Relaxed surfaces of Cs2In2Sb2As (P21/c)

Miller indices refer to the conventional cell with roughly a = 15.5 Å, b = 7.4 Å, c = 17.9 Å, beta = 90.8°. A slab's termination, or an adsorbate's site, needn't be the most stable one. Unless it was free, the lattice is the bulk crystal's, which may come from another functional.

A (001) slab (8 As, 16 Cs, 16 In and 16 Sb atoms), relaxed in r2SCAN+rVV10:
56
Lattice="7.378 0 0 0 15.5823 0 0 0 34.6155" pbc="T T F"
Cs 0.392 13.326 8.515
Cs 3.915 10.211 8.583
Cs 3.305 0.842 10.109
Cs 7.069 6.85 10.223
As 6.839 10.617 10.386
As 3.098 12.889 10.624
Sb 1.991 4.038 11.427
Sb 4.847 3.995 11.359
Sb 6.93 15.343 11.372
Sb 3.261 8.277 11.514
In 5.561 12.815 11.603
In 1.785 10.728 11.695
In 5.683 9.404 12.518
In 1.828 14.154 12.669
In 5.512 1.699 13.01
In 2.012 6.3 13.192
In 5.482 5.01 13.995
In 1.869 2.982 14.081
Sb 6.97 7.474 14.192
Sb 5.649 11.726 14.224
Sb 3.255 0.447 14.329
Sb 1.131 11.806 14.265
As 6.788 2.859 15.073
As 3.178 5.15 15.316
Cs 3.356 8.855 15.515
Cs 6.902 14.948 15.535
Cs 3.332 13.132 17.159
Cs 0.255 5.491 17.26
Cs 7.123 10.091 17.355
Cs 4.046 2.451 17.456
Cs 0.476 0.634 19.08
Cs 4.022 6.728 19.101
As 4.2 10.432 19.299
As 0.59 12.723 19.543
Sb 4.123 15.135 20.286
Sb 6.247 3.776 20.35
Sb 1.729 3.857 20.392
Sb 0.408 8.109 20.424
In 5.509 12.601 20.534
In 1.896 10.573 20.621
In 5.366 9.282 21.423
In 1.866 13.883 21.605
In 5.55 1.429 21.946
In 1.695 6.178 22.098
In 5.593 4.855 22.92
In 1.817 2.767 23.013
Sb 4.117 7.305 23.101
Sb 0.448 0.239 23.243
Sb 5.387 11.544 23.189
Sb 2.531 11.587 23.257
As 4.28 2.693 23.992
As 0.539 4.966 24.229
Cs 0.309 8.732 24.393
Cs 4.073 14.74 24.506
Cs 3.463 5.371 26.033
Cs 6.986 2.256 26.101

A (111) slab (16 As, 32 Cs, 32 In and 32 Sb atoms), relaxed in r2SCAN+rVV10 with the first 42 atoms held:
112
Lattice="17.2407 0 0 2.8792 19.1001 0 0 0 28.9492" pbc="T T F"
Sb 12.115 13.72 12.24
As 9.351 17.83 12.276
Sb 5.909 4.157 12.356
Cs 13.614 10.317 12.493
Sb 0.998 3.873 12.608
Cs 3.651 0.878 12.713
In 15.36 3.987 12.822
Sb 16.192 16.436 12.813
Sb 10.316 3.9 12.949
In 4.924 6.769 12.962
As 7.459 7.94 13.17
Cs 19.691 17.714 13.192
Sb 14.454 6.658 13.271
As 16.389 12.236 13.624
In 8.203 15.921 13.723
In 8.038 5.398 13.847
In 18.013 14.385 13.799
Cs 17.863 7.873 13.958
Cs 12.611 17.351 14.004
As 5.686 16.802 14.308
Cs 9.214 11.499 14.421
Cs 10.906 7.602 14.528
As 14.434 2.298 14.641
Cs 7.509 1.749 14.945
Cs 2.257 11.228 14.991
In 12.082 13.702 15.102
In 11.917 3.179 15.227
In 2.106 4.715 15.15
As 3.731 6.864 15.325
Sb 5.665 12.442 15.678
Cs 0.429 1.386 15.757
As 12.661 11.161 15.78
In 15.196 12.332 15.987
Sb 9.803 15.2 16
Sb 3.928 2.664 16.136
In 4.76 15.113 16.127
Cs 16.469 18.222 16.237
Sb 19.122 15.227 16.341
Cs 6.506 8.783 16.456
Sb 14.211 14.943 16.593
As 10.769 1.27 16.673
Sb 8.005 5.38 16.709
Cs 12.518 13.914 8.179
As 17.724 4.973 8.274
Cs 10.668 4.85 8.416
Cs 5.28 13.824 8.541
As 7.087 9.317 8.927
Cs 3.554 3.766 9.294
In 15.446 5.316 9.347
Sb 8.893 14.794 9.349
In 5.449 7.478 9.431
Sb 12.718 17.627 9.35
Cs 16.768 1.626 9.525
As 15.832 13.724 9.478
In 15.03 16.278 9.707
Sb 7.024 5.108 9.888
Cs 9.778 11.155 9.862
Sb 4.917 17.577 9.943
Cs 17.799 10.788 10.307
In 7.61 17.086 10.349
As 13.81 3.66 10.444
In 18.091 14.806 10.377
Sb 17.452 17.532 10.397
Cs 7.98 1.509 10.476
Sb 11.216 7.866 10.475
In 0.957 6.049 10.655
In 8.405 7.646 10.658
Sb 15.722 7.635 10.924
Sb 3.14 7.88 11.004
In 10.973 16.059 10.95
In 12.314 5.578 11.694
Sb 7.543 13.897 11.719
Cs 12.283 0.943 11.903
Sb 2.906 13.676 11.882
Cs 5.493 10.666 12.003
In 5.114 15.572 11.993
In 14.939 13.846 12.052
In 5.181 5.254 16.898
Cs 14.627 8.434 16.947
In 15.006 3.528 16.956
Cs 7.837 18.157 17.046
Sb 17.214 5.425 17.067
Sb 12.577 5.203 17.23
In 7.806 13.522 17.255
Sb 16.98 11.22 17.946
In 9.147 3.041 17.999
Sb 4.398 11.465 18.025
In 11.715 11.454 18.291
In 19.163 13.051 18.294
Sb 8.904 11.234 18.474
As 6.31 15.44 18.506
Cs 12.14 17.591 18.473
Sb 2.668 1.568 18.552
In 12.51 2.014 18.6
In 2.028 4.294 18.572
Cs 2.321 8.312 18.642
Sb 15.203 1.523 19.006
Cs 10.341 7.945 19.088
Sb 13.096 13.992 19.061
In 5.09 2.822 19.243
Cs 3.352 17.474 19.424
As 4.288 5.376 19.471
In 14.671 11.622 19.518
Sb 7.402 1.473 19.599
Sb 11.227 4.307 19.6
In 4.674 13.784 19.603
Cs 16.566 15.334 19.655
As 13.033 9.783 20.023
Cs 14.839 5.276 20.408
Cs 9.452 14.25 20.533
As 2.396 14.127 20.676
Cs 7.602 5.186 20.77

A (100) slab (8 As, 16 Cs, 16 In and 16 Sb atoms), relaxed in r2SCAN+rVV10:
56
Lattice="7.378 0 0 0 17.8514 0 0 0 31.1957" pbc="T T F"
Sb 3.052 5.615 8.073
Sb 0.637 14.541 8.073
Cs 3.271 1.841 8.672
Cs 0.418 10.766 8.672
In 5.34 5.225 9.528
In 5.727 14.15 9.528
Cs 3.917 8.81 10.01
Cs 7.15 17.736 10.01
In 1.816 5.632 10.633
As 6.911 7.028 10.593
In 1.873 14.558 10.633
As 4.156 15.953 10.593
Sb 5.691 3.113 11.5
Sb 5.376 12.038 11.5
Sb 1.15 3.038 11.704
Sb 2.539 11.963 11.704
In 5.575 5.764 12.723
In 5.492 14.689 12.723
As 3.098 6.703 12.837
As 0.591 15.628 12.837
Cs 3.296 0.232 13.2
Cs 0.393 9.157 13.2
In 1.862 4.639 14.04
In 1.827 13.564 14.04
Cs 6.874 1.746 14.802
Cs 4.193 10.672 14.802
Sb 6.948 5.928 15.218
Sb 4.119 14.854 15.218
Sb 3.259 2.997 15.978
Sb 0.43 11.923 15.978
Cs 3.185 7.18 16.393
Cs 0.504 16.106 16.393
In 5.55 4.287 17.156
In 5.516 13.213 17.156
Cs 6.985 8.694 17.996
Cs 4.082 17.62 17.996
As 6.787 2.223 18.359
As 4.28 11.149 18.359
In 1.886 3.162 18.473
In 1.803 12.088 18.473
Sb 4.839 5.888 19.491
Sb 6.228 14.814 19.491
Sb 2.002 5.813 19.696
Sb 1.687 14.739 19.696
As 3.222 1.898 20.602
In 5.505 3.293 20.563
As 0.467 10.824 20.602
In 5.562 12.219 20.563
Cs 0.228 0.115 21.185
Cs 3.461 9.041 21.185
In 1.651 3.701 21.667
In 2.038 12.627 21.667
Cs 6.96 7.085 22.523
Cs 4.107 16.011 22.523
Sb 6.741 3.31 23.123
Sb 4.326 12.236 23.123

A (111) slab (16 As, 32 Cs, 32 In and 32 Sb atoms), relaxed in r2SCAN+rVV10 with the first 42 atoms held:
112
Lattice="17.2407 0 0 2.8792 19.1001 0 0 0 28.7295" pbc="T T F"
Cs 12.387 0.926 12.075
Cs 5.395 10.657 12.112
Sb 12.115 13.72 12.24
As 9.351 17.83 12.276
Sb 5.909 4.157 12.356
Cs 13.614 10.317 12.493
Sb 0.998 3.873 12.608
Cs 3.651 0.878 12.713
In 15.36 3.987 12.822
Sb 16.192 16.436 12.813
Sb 10.316 3.9 12.949
In 4.924 6.769 12.962
As 7.459 7.94 13.17
Cs 19.691 17.714 13.192
Sb 14.454 6.658 13.271
As 16.389 12.236 13.624
In 8.203 15.921 13.723
In 8.038 5.398 13.847
In 18.013 14.385 13.799
Cs 17.863 7.873 13.958
Cs 12.611 17.351 14.004
As 5.686 16.802 14.308
Cs 9.214 11.499 14.421
Cs 10.906 7.602 14.528
As 14.434 2.298 14.641
Cs 7.509 1.749 14.945
Cs 2.257 11.228 14.991
In 12.082 13.702 15.102
In 11.917 3.179 15.227
In 2.106 4.715 15.15
As 3.731 6.864 15.325
Sb 5.665 12.442 15.678
Cs 0.429 1.386 15.757
As 12.661 11.161 15.78
In 15.196 12.332 15.987
Sb 9.803 15.2 16
Sb 3.928 2.664 16.136
In 4.76 15.113 16.127
Cs 16.469 18.222 16.237
Sb 19.122 15.227 16.341
Cs 6.506 8.783 16.456
Sb 14.211 14.943 16.593
Cs 13.836 8.161 7.721
As 17.73 5.039 8.205
Cs 12.466 13.968 8.223
Cs 5.277 13.783 8.576
Cs 10.523 4.345 8.759
As 7.045 9.347 8.955
Cs 3.536 3.707 9.313
In 15.511 5.18 9.401
In 5.41 7.486 9.399
Sb 8.88 14.778 9.356
Sb 12.709 17.638 9.353
As 15.816 13.715 9.464
Cs 16.824 1.582 9.559
In 15.019 16.281 9.711
Sb 6.965 5.098 9.866
Sb 4.924 17.574 9.921
Cs 9.688 11.162 10.099
Sb 11.181 7.747 10.286
In 7.614 17.088 10.347
In 18.086 14.803 10.355
Sb 17.444 17.525 10.384
As 13.809 3.61 10.453
Cs 17.833 10.843 10.461
Cs 7.952 1.484 10.558
In 8.349 7.622 10.638
In 0.996 6.03 10.652
Sb 15.737 7.592 10.919
Sb 3.128 7.889 10.989
In 10.961 16.061 10.957
In 12.325 5.564 11.701
Sb 7.517 13.898 11.729
Sb 2.904 13.694 11.87
In 5.11 15.591 11.996
In 14.94 13.845 12.052
As 10.699 1.254 16.64
Sb 8.058 5.342 16.705
In 5.229 5.234 16.871
In 15.007 3.545 16.963
Sb 17.224 5.436 17.048
Cs 14.584 8.401 16.989
Cs 7.82 18.175 17.044
Sb 12.557 5.194 17.219
In 7.806 13.522 17.256
Sb 16.958 11.201 17.943
Sb 4.387 11.47 18.017
In 9.103 3.028 18.068
In 11.676 11.39 18.28
In 19.138 13.044 18.292
Sb 8.881 11.206 18.436
As 6.307 15.44 18.496
Sb 2.738 1.644 18.585
In 12.473 2.003 18.552
In 2.104 4.36 18.552
Cs 12.234 17.6 18.559
Cs 2.322 8.332 18.701
Sb 15.177 1.486 18.952
Sb 13.067 13.952 19.038
Sb 7.31 1.327 19.379
In 5.184 2.965 19.381
As 4.354 5.478 19.422
In 14.617 11.573 19.503
Cs 3.389 17.535 19.457
Sb 11.213 4.283 19.582
Cs 9.986 7.867 19.607
In 4.655 13.796 19.586
Cs 16.526 15.298 19.705
As 12.968 9.735 20.006
Cs 14.812 5.158 20.45
As 2.377 14.155 20.65
Cs 9.451 14.199 20.557

A (310) slab (24 As, 48 Cs, 48 In and 48 Sb atoms), relaxed in r2SCAN+rVV10 with the first 80 atoms held:
168
Lattice="17.8514 0 0 0.2686 27.0674 0 0 0 30.7738" pbc="T T F"
In 3.324 4.389 12.437
Sb 14.891 10.394 12.709
Sb 12.209 16.723 12.828
Sb 14.837 3.151 12.883
As 16.062 14.633 12.906
Cs 7.455 24.836 12.936
In 4.982 12.757 12.985
Cs 9.345 19.325 12.951
As 15.865 18.941 13.068
Cs 9.031 6.378 13.166
In 13.907 13.04 13.185
Sb 3.23 24.631 13.203
In 4.212 7.994 13.342
Sb 15.158 23.47 13.324
Cs 9.089 14.657 13.361
As 2.255 2.094 13.459
In 13.138 8.278 13.542
Cs 8.775 1.709 13.576
As 2.058 6.401 13.621
Sb 3.283 17.883 13.644
Cs 10.933 23.266 13.591
Sb 5.911 4.311 13.699
Sb 3.229 10.64 13.818
In 14.796 16.646 14.09
In 5.87 16.721 14.143
Cs 7.24 10.165 14.302
Cs 16.112 0.044 14.537
In 6.006 20.842 14.568
In 14.932 20.889 14.601
Cs 1.955 14.392 14.705
Sb 12.156 26.929 14.82
As 11.181 4.125 14.889
Cs 0.106 8.989 15.004
As 10.984 8.553 15.135
In 4.305 2.389 15.191
In 13.23 2.395 15.195
Cs 17.7 4.144 15.29
Sb 5.862 6.678 15.302
Sb 5.965 14.097 15.316
Sb 3.333 20.19 15.332
Sb 14.787 6.877 15.442
Sb 12.155 12.97 15.458
Sb 12.258 20.39 15.472
Cs 0.42 22.923 15.484
As 7.136 18.515 15.639
In 4.89 24.672 15.579
In 13.815 24.678 15.583
Cs 18.014 18.079 15.77
As 6.939 22.942 15.885
Sb 5.964 0.138 15.954
Cs 16.165 12.675 16.068
In 3.188 6.178 16.173
In 12.114 6.226 16.206
Cs 2.008 27.024 16.236
Cs 10.88 16.902 16.472
In 12.25 10.346 16.63
In 3.324 10.422 16.683
Sb 14.891 16.427 16.956
Sb 14.837 9.184 17.129
Sb 12.209 22.756 17.075
Cs 7.186 3.802 17.183
In 4.982 18.79 17.232
As 16.062 20.666 17.153
Cs 9.345 25.358 17.198
As 15.865 24.974 17.315
Sb 2.962 3.597 17.449
Cs 9.031 12.411 17.413
In 13.907 19.073 17.432
Sb 14.889 2.436 17.571
In 4.212 14.027 17.589
Cs 9.089 20.69 17.608
As 2.255 8.127 17.706
Cs 10.665 2.232 17.838
Cs 8.775 7.743 17.823
In 13.138 14.311 17.788
Sb 5.911 10.344 17.946
As 2.058 12.435 17.868
Sb 3.283 23.916 17.891
Sb 3.229 16.674 18.064
In 14.796 22.679 18.337
In 5.11 6.914 8.366
Cs 9.44 0.201 8.73
Sb 15.074 17.4 8.913
In 3.277 25.204 8.858
Cs 11.223 17.209 8.971
Cs 16.082 20.954 9.137
Cs 9.165 22.57 9.126
Sb 3.079 11.742 9.342
As 2.368 22.858 9.29
Sb 6.074 25.228 9.337
In 3.821 2.051 9.46
As 1.86 0.346 9.559
Sb 3.346 4.761 9.577
Cs 7.288 4.304 10.097
Sb 12.259 20.747 10.337
In 5.395 10.683 10.36
Cs 17.82 3.086 10.508
Cs 1.948 8.326 10.48
As 11.574 24.964 10.489
Cs 17.371 12.239 10.633
Sb 13.987 1.545 10.73
In 5.934 14.698 10.742
Cs 17.535 25.193 10.692
Sb 5.928 0.627 10.752
In 14.657 15.442 10.751
As 11.36 2.284 10.872
Sb 3.231 14.057 10.925
Sb 5.911 8 11.002
Cs 0.418 16.873 11.039
In 4.418 23.255 10.98
In 13.301 23.162 11.136
Sb 12.251 6.893 11.175
As 7.152 12.392 11.327
Sb 12.145 14.307 11.271
In 13.913 18.663 11.281
Cs 11.041 10.55 11.422
Cs 15.88 6.76 11.613
As 7.035 16.898 11.552
In 5.175 18.74 11.691
Sb 6.351 21.277 11.685
In 3.253 0.122 12.02
In 12.334 26.947 12.001
Cs 1.487 21.016 12.153
In 12.241 4.401 12.383
In 5.878 22.666 18.391
Cs 16.632 6.051 18.621
In 5.786 0.121 18.773
In 14.867 26.945 18.754
Sb 11.769 5.791 19.089
In 12.945 8.327 19.083
As 11.085 10.169 19.222
Cs 2.24 20.307 19.161
As 10.968 14.676 19.447
Cs 7.079 16.517 19.352
In 4.207 8.404 19.493
Sb 5.975 12.76 19.502
In 4.819 3.906 19.638
Sb 5.869 20.174 19.599
Cs 17.701 10.194 19.735
In 13.702 3.812 19.794
Sb 14.889 13.01 19.849
Sb 12.209 19.067 19.771
As 6.76 24.783 19.902
In 3.463 11.626 20.023
In 12.186 12.37 20.032
Sb 4.133 25.522 20.043
Sb 12.192 26.44 20.022
Cs 0.585 1.874 20.082
Cs 0.749 14.829 20.141
As 6.546 2.103 20.285
Cs 16.172 18.742 20.294
Cs 0.3 23.982 20.266
Sb 5.861 6.32 20.436
In 12.725 16.385 20.414
Cs 10.832 22.763 20.677
Sb 14.774 22.307 21.197
As 16.26 26.721 21.215
In 14.299 25.016 21.313
Sb 12.046 1.839 21.437
Sb 15.041 15.326 21.432
As 15.752 4.209 21.484
Cs 8.955 4.498 21.648
Cs 2.038 6.114 21.636
Cs 6.897 9.859 21.802
In 14.842 1.863 21.916
Sb 3.046 9.668 21.861
Cs 8.68 26.866 22.043
In 13.009 20.153 22.408

A (21-2) slab (24 As, 48 Cs, 48 In and 48 Sb atoms), relaxed in r2SCAN+rVV10 with the first 94 atoms held:
168
Lattice="21.4603 0 0 -10.3694 20.7095 0 0 0 32.5117" pbc="T T F"
Cs 12.927 10.13 12.402
As 9.738 4.167 12.528
Cs 3.814 1.995 12.743
In -5.443 18.964 12.749
Sb 5.607 5.659 12.832
In -0.321 8.643 12.807
Cs 9.171 12.177 12.809
Cs 9.193 0.069 13
Sb -5.736 16.115 13.044
As 7.032 15.127 13.089
Sb 9.172 19.511 13.12
Cs -0.994 2.514 13.222
Cs 4.511 12.617 13.153
Sb 2.482 9.08 13.279
As -1.799 10.653 13.72
Cs 16.576 4.634 13.751
In -4.278 9.354 13.817
Sb -1.527 6.282 13.932
In -9.502 19.73 13.853
In 10.447 6.413 14.042
Sb 2.472 19.861 13.963
Cs 16.198 0.8 14.143
In 5.223 16.789 14.078
As 2.744 15.49 14.174
Sb -1.537 17.063 14.615
Cs 12.308 2.919 14.673
Cs -3.566 13.526 14.741
Sb 13.233 6.632 14.775
As 15.373 11.016 14.806
Cs 2.121 5.365 14.894
Sb 6.681 10.029 14.851
In 6.387 7.179 15.145
Cs 13.234 13.966 15.085
In 1.266 17.5 15.087
Sb -4.662 20.484 15.062
Cs 7.5 3.438 15.152
As 1.577 1.267 15.366
Cs 9.478 16.013 15.493
Sb -3.455 7.396 15.725
Cs 1.046 12.01 15.697
In 13.642 9.266 15.914
Sb -8.807 17.84 15.878
In 8.452 19.623 15.918
Sb 11.216 10.838 15.979
In 3.021 8.732 16.077
As 8.852 6.574 16.151
In -1.727 9.646 16.217
In -2.402 19.214 16.294
As 18.849 1.577 16.361
In -7.15 20.128 16.434
Sb 6.116 18.022 16.533
In 8.88 9.237 16.593
Sb 4.679 11.02 16.634
In 3.69 19.594 16.598
Sb 9.696 0.755 16.787
Cs -5.174 16.85 16.815
Cs 7.854 12.847 17.019
As 4.665 6.884 17.145
In -0.146 0.972 17.367
Cs -1.259 4.712 17.36
Sb 0.534 8.376 17.449
In -5.394 11.36 17.424
Cs 4.098 14.894 17.426
Cs 4.12 2.786 17.617
Sb 14.469 1.518 17.737
As 1.959 17.844 17.706
Sb 10.651 18.831 17.661
Cs 15.394 5.231 17.839
Cs -0.562 15.334 17.77
Sb -2.591 11.797 17.897
As 14.588 13.37 18.337
Cs 11.503 7.351 18.369
In 12.11 12.071 18.434
In 17.254 1.738 18.47
Sb 14.861 8.999 18.549
Sb 7.768 1.868 18.58
In 5.374 9.13 18.659
In 0.15 19.506 18.695
Cs 11.125 3.517 18.76
As -2.329 18.207 18.792
Sb -6.61 19.78 19.232
Cs 7.235 5.636 19.29
Sb 8.16 9.349 19.392
As 10.3 13.733 19.423
Cs 12.821 16.243 19.359
Cs -2.952 8.082 19.511
Sb 1.608 12.745 19.468
Sb 0.634 2.492 19.68
Cs 8.161 16.683 19.703
In -3.807 20.217 19.705
Cs 2.427 6.155 19.769
In 1.314 9.896 19.762
As 17.964 3.983 19.984
Cs 4.405 18.73 20.11
Sb 7.661 6.073 8.514
Sb -7.333 16.837 8.478
Cs -6.356 20.498 8.518
In 4.957 5.676 8.855
As 3.389 7.843 9.094
Sb 3.45 3.405 9.301
In 1.014 6.84 9.616
Cs 10.822 18.816 9.568
Cs 1.694 10.723 9.843
In -4.939 17.154 9.765
Cs 7.266 2.57 10.003
As -0.964 8.458 10.112
Cs 14.232 13.567 10.079
Cs 12.823 0.538 10.214
Sb 11.777 7.364 10.174
Sb 0.335 17.486 10.154
Cs -3.227 11.203 10.402
Cs 6.383 9.155 10.53
As -3.664 19.289 10.768
Sb 1.542 4.536 11.033
In 11.726 4.656 10.97
In 8.096 5.989 11.303
Sb 16.168 8.228 11.333
Sb -3.745 15.07 11.28
In -8.011 16.979 11.313
As 14.123 3.829 11.425
In -2.765 7.098 11.453
In 3.366 6.884 11.676
In -1.991 17.392 11.739
Sb 11.208 15.28 11.769
As -7.896 19.608 11.778
In 13.947 6.474 11.98
Sb 9.762 8.273 11.987
In 2.293 17.091 12.009
Sb 4.498 18.805 12.2
In 8.881 16.73 12.266
Cs -0.161 14.222 12.398
Cs -3.967 14.638 20.113
In 8.451 12.13 20.246
Sb 12.834 10.055 20.312
In 13.755 1.676 20.531
In 15.039 11.769 20.502
Sb 7.57 20.587 20.524
As 3.768 9.252 20.733
Sb 6.124 13.58 20.743
In 2.875 1.267 20.836
In -2.137 11.468 20.772
In 9.006 1.053 21.059
As 13.579 4.322 21.087
In 19.606 2.162 21.208
In 3.883 11.881 21.198
Sb -0.383 13.79 21.231
Sb 1.164 20.632 21.178
In 15.976 3.494 21.542
Sb 4.699 3.614 21.478
As -0.464 9.571 21.744
Cs 10.949 19.705 21.982
Cs -0.901 17.657 22.109
Sb 15.925 0.787 22.338
Cs 14.878 7.613 22.298
Sb -4.463 11.374 22.357
Cs 3.1 15.293 22.433
As -3.164 20.402 22.4
Cs -1.025 5.58 22.509
In 0.811 11.706 22.747
Cs -5.822 18.137 22.668
In 5.227 1.311 22.895
Cs 6.51 10.044 22.943
Sb 2.791 4.746 23.21
As 2.852 0.307 23.418
In 1.284 2.475 23.656
Sb 20.041 2.078 23.997
Cs 2.228 8.362 23.994
Sb 3.205 12.023 24.034

A (102) slab (16 As, 32 Cs, 32 In and 32 Sb atoms), relaxed in r2SCAN+rVV10:
112
Lattice="7.378 0 0 0 36.1812 0 0 0 30.3232" pbc="T T F"
Sb 4.777 15.449 8.125
Sb 6.29 33.539 8.125
Sb 1.94 15.368 8.191
Sb 1.749 33.459 8.191
Cs 3.994 0.405 8.466
Cs 7.073 18.495 8.466
Cs 7.174 4.164 8.672
Cs 7.003 9.764 8.664
Cs 3.893 22.254 8.672
Cs 4.064 27.854 8.664
In 5 12.782 8.88
In 6.067 30.872 8.88
Sb 3.13 10.76 9.05
Sb 0.559 28.85 9.05
Cs 3.337 7.031 10.123
In 1.819 13.202 10.05
Cs 0.352 25.121 10.123
In 1.87 31.293 10.05
Sb 0.436 1.031 10.329
Sb 3.252 19.122 10.329
As 4.238 3.646 10.478
As 6.829 21.736 10.478
In 1.994 16.561 10.801
In 1.695 34.652 10.801
As 6.759 12.605 10.894
As 4.308 30.696 10.894
In 5.45 15.107 10.984
In 5.616 33.197 10.984
In 5.387 1.546 11.742
In 1.912 3.111 11.663
In 5.68 19.637 11.742
In 1.777 21.201 11.663
As 0.6 5.536 11.8
As 3.089 23.626 11.8
As 3.138 14.554 12.184
As 0.551 32.645 12.184
Sb 6.977 17.135 12.292
Sb 4.09 35.225 12.292
In 5.514 4.956 12.601
In 5.553 23.046 12.601
Cs 4.025 11.156 12.768
Cs 7.042 29.247 12.768
Cs 0.375 8.917 13.005
Cs 3.314 27.008 13.005
Sb 4.142 7.253 13.713
Sb 6.925 25.344 13.713
Cs 0.246 13.893 14.068
Cs 3.363 17.685 14.094
Cs 3.443 31.984 14.068
Cs 0.326 35.776 14.094
In 1.863 5.594 14.211
In 1.826 23.685 14.211
Sb 5.408 2.743 14.377
Sb 2.558 2.77 14.435
Sb 5.658 20.834 14.377
Sb 1.131 20.861 14.435
Sb 6.247 10.839 15.888
Sb 1.719 10.866 15.946
Sb 4.82 28.929 15.888
Sb 1.97 28.956 15.946
In 5.552 8.015 16.113
In 5.515 26.106 16.113
Cs 4.015 14.014 16.23
Cs 7.052 32.105 16.23
Cs 7.132 17.806 16.255
Cs 3.935 35.897 16.255
Sb 0.453 6.356 16.61
Sb 3.236 24.447 16.61
Cs 4.064 4.692 17.318
Cs 7.003 22.782 17.318
Cs 0.336 2.453 17.555
Cs 3.353 20.544 17.555
In 1.825 8.653 17.722
In 1.864 26.744 17.722
Sb 0.401 14.565 18.031
Sb 3.288 32.655 18.031
As 4.24 17.145 18.139
As 6.827 35.236 18.139
As 4.289 8.073 18.523
As 6.778 26.164 18.523
In 1.698 12.063 18.581
In 1.991 30.153 18.581
In 5.601 10.498 18.66
In 5.466 28.589 18.66
In 1.928 16.593 19.339
In 1.761 34.683 19.339
As 3.07 1.004 19.429
As 0.619 19.094 19.429
In 5.384 15.138 19.522
In 5.683 33.229 19.522
As 0.549 9.963 19.846
As 3.14 28.054 19.846
Sb 4.125 12.578 19.994
Sb 6.941 30.668 19.994
Cs 7.026 6.578 20.2
Cs 4.041 24.669 20.2
In 5.508 0.407 20.273
In 5.559 18.497 20.273
Sb 6.819 2.849 21.273
Sb 4.248 20.94 21.273
In 1.311 0.827 21.443
In 2.378 18.918 21.443
Cs 3.314 3.845 21.659
Cs 3.485 9.445 21.651
Cs 0.375 21.936 21.659
Cs 0.204 27.536 21.651
Cs 0.305 13.204 21.857
Cs 3.384 31.295 21.857
Sb 5.438 16.332 22.132
Sb 5.629 34.422 22.132
Sb 2.601 16.251 22.198
Sb 1.088 34.341 22.198

A (210) slab (16 As, 32 Cs, 32 In and 32 Sb atoms), relaxed in r2SCAN+rVV10 with the first 40 atoms held:
112
Lattice="17.8514 0 0 0.2686 21.4586 0 0 0 27.1776" pbc="T T F"
Cs 17.969 20.467 11.636
Sb 12.209 11.825 11.712
Cs 2.008 16.174 11.734
Cs 9.089 9.694 11.825
Cs 7.24 5.105 11.859
Sb 5.862 1.489 12.148
Sb 14.787 1.657 12.325
Cs 0.106 3.813 12.314
Cs 9.345 14.351 12.347
As 10.984 3.36 12.356
As 15.865 13.951 12.386
Sb 3.283 12.801 12.742
In 3.188 0.827 12.903
In 12.114 0.867 12.945
In 14.796 11.5 12.934
In 5.87 11.563 13.001
Cs 1.955 9.169 13.091
Cs 7.455 19.756 13.423
Sb 12.155 7.626 13.547
Sb 15.158 18.341 13.534
Sb 5.965 8.759 13.631
Sb 3.23 19.503 13.644
Cs 10.933 18.088 13.755
Cs 16.165 7.216 14.087
In 12.25 4.822 14.177
In 3.324 4.886 14.244
In 6.006 15.518 14.232
In 14.932 15.558 14.274
Sb 14.837 3.584 14.436
Cs 8.775 2.034 14.831
As 2.255 2.434 14.792
As 7.136 13.025 14.821
Cs 0.163 12.572 14.863
Sb 3.333 14.728 14.852
Sb 12.258 14.896 15.029
Cs 10.88 11.28 15.319
Cs 16.112 0.211 15.443
Cs 9.031 6.691 15.352
Sb 5.911 4.56 15.466
Cs 0.42 17.377 15.542
Sb 12.356 2.671 8.132
Cs 16.14 2.215 8.47
Cs 10.632 13.104 8.459
Cs 16.174 16.641 9.103
Sb 15.155 20.073 9.144
Cs 11.024 6.165 9.198
Cs 0.176 7.599 9.206
Cs 9.221 18.466 9.178
In 12.688 0.214 9.307
As 7.008 7.809 9.342
In 6.204 10.256 9.287
Sb 3.43 10.441 9.349
As 2.657 18.581 9.277
In 3.399 20.999 9.398
In 14.456 11.395 9.484
Sb 12.112 9.795 9.707
Cs 9.116 1.666 9.807
Sb 3.265 13.249 9.843
Cs 17.812 12.282 9.981
Sb 12.224 16.333 10.135
Sb 6.158 20.973 10.084
As 1.938 1.605 10.413
Sb 15.02 5.655 10.378
As 7.415 12.202 10.521
In 5.768 14.16 10.481
In 13.166 3.523 10.738
In 3.963 3.182 10.82
In 13.716 14.163 10.855
In 5.053 7.966 11.069
In 13.568 18.748 11.098
In 13.898 8.046 11.25
In 4.534 18.718 11.169
As 11.432 20.504 11.223
As 15.977 9.758 11.347
Sb 3.163 5.799 11.432
Sb 6.48 16.603 11.559
Sb 11.908 21.241 15.619
Sb 14.957 10.586 15.746
As 2.143 6.627 15.83
In 4.222 8.339 15.928
As 6.957 17.34 15.954
In 13.854 19.126 16.008
In 13.067 8.419 16.108
In 4.821 19.096 16.079
In 4.404 2.223 16.322
In 4.953 12.862 16.44
In 14.157 13.203 16.358
In 12.352 2.225 16.697
As 10.705 4.183 16.657
Sb 3.099 10.73 16.8
As 16.182 14.781 16.764
Sb 5.896 0.052 17.043
Sb 12.231 16.871 17.094
Cs 0.308 4.103 17.197
Sb 14.855 3.137 17.335
Cs 9.004 14.719 17.37
Sb 6.008 6.59 17.47
In 3.664 4.99 17.693
Sb 14.69 5.944 17.828
As 11.112 8.576 17.835
In 14.989 16.845 17.779
In 11.916 6.129 17.891
In 5.432 16.171 17.87
As 15.731 19.263 17.9
Cs 17.944 8.787 17.971
Cs 7.096 10.22 17.979
Sb 3.233 17.77 18.034
Cs 9.168 19.377 17.999
Cs 2.215 21.203 18.074
Cs 7.487 3.281 18.719
Cs 1.98 14.17 18.708
Sb 5.764 13.715 19.045
